Relaxed surfaces of SMg2I2 (P-3m1)

Miller indices refer to the conventional cell with roughly a = 3.9 Å, c = 10.0 Å. A slab's termination, or an adsorbate's site, needn't be the most stable one. Unless it was free, the lattice is the bulk crystal's, which may come from another functional.

A (0001) slab (4 I, 4 Mg and 2 S atoms), relaxed in r2SCAN+rVV10:
10
Lattice="3.9344 0 0 -1.9672 3.4073 0 0 0 30.6838" pbc="T T F"
I 0 2.272 7.16
Mg 1.967 1.136 8.903
S 0 0 10.352
Mg 0 2.272 11.8
I 1.967 1.136 13.544
I 0 2.272 17.14
Mg 1.967 1.136 18.884
S 0 0 20.332
Mg 0 2.272 21.78
I 1.967 1.136 23.524

A (01-13) slab (12 I, 12 Mg and 6 S atoms), relaxed in r2SCAN+rVV10 with the first 10 atoms held:
30
Lattice="3.9344 0 0 -1.9672 14.2861 0 0 0 27.6155" pbc="T T F"
I 0 8.731 11.921
Mg 1.967 6.701 12.375
S 0 4.876 12.618
Mg 1.967 3.052 12.861
I 0 1.021 13.315
I 1.967 11.169 14.301
Mg 0 9.139 14.755
S 1.967 7.314 14.998
Mg 0 5.49 15.241
I 1.967 3.459 15.695
I 0 3.741 6.991
I 1.967 10.783 7.42
Mg 1.967 1.857 7.882
S 0 0.207 8.046
Mg 0 12.608 8.122
I 1.967 6.278 9.484
Mg 0 4.275 9.996
S 1.967 2.517 10.328
Mg 0 0.555 10.524
I 0 12.736 10.918
I 0 13.74 16.697
Mg 1.967 11.635 17.092
S 0 9.673 17.287
Mg 1.967 7.915 17.62
I 0 5.912 18.131
Mg 0 13.868 19.494
S 1.967 11.983 19.569
Mg 0 10.333 19.733
I 0 1.407 20.195
I 1.967 8.449 20.625

A (01-12) slab (12 I, 12 Mg and 6 S atoms), relaxed in r2SCAN+rVV10:
30
Lattice="3.9344 0 0 0 12.0848 0 0 0 28.632" pbc="T T F"
I 1.967 6.828 6.155
I 1.967 1.911 7.179
Mg 0 8.469 7.217
S 1.967 10.326 7.532
Mg 0 11.977 7.692
I 0 8.023 9.983
Mg 1.967 10.163 10.027
I 0 3.88 10.101
S 0 0.045 10.23
Mg 1.967 1.816 10.22
Mg 0 0.099 12.835
S 1.967 1.932 12.936
I 1.967 10.065 12.852
Mg 0 3.733 13.008
I 1.967 5.824 12.951
Mg 1.967 2.031 15.624
S 0 3.833 15.696
I 0 12.025 15.681
Mg 1.967 5.666 15.797
I 0 7.784 15.78
Mg 0 3.949 18.412
S 1.967 5.72 18.402
I 1.967 1.885 18.531
Mg 0 7.686 18.605
I 1.967 9.826 18.649
Mg 1.967 5.872 20.94
S 0 7.523 21.1
Mg 1.967 9.38 21.415
I 0 3.854 21.453
I 0 11.021 22.477

A (01-11) slab (10 I, 10 Mg and 5 S atoms), relaxed in r2SCAN+rVV10:
25
Lattice="3.9344 0 0 -1.9672 10.5457 0 0 0 29.4552" pbc="T T F"
I 1.967 7.656 6.289
Mg 0 8.935 7.76
S 0 0.089 8.565
Mg 1.967 1.634 9.15
I 0 3.716 9.194
I 0 7.763 10.311
Mg 1.967 9.81 10.924
S 1.967 1.105 11.639
Mg 0 2.803 12.099
I 1.967 4.835 12.55
I 1.967 8.969 13.633
Mg 1.967 0.471 14.173
S 0 2.202 14.728
Mg 1.967 3.933 15.282
I 0 5.98 15.823
I 0 10.114 16.906
Mg 0 1.601 17.356
S 1.967 3.299 17.817
Mg 0 5.139 18.531
I 1.967 7.187 19.144
I 0 0.687 20.262
Mg 1.967 2.77 20.305
S 0 4.315 20.891
Mg 1.967 6.015 21.695
I 0 7.294 23.167
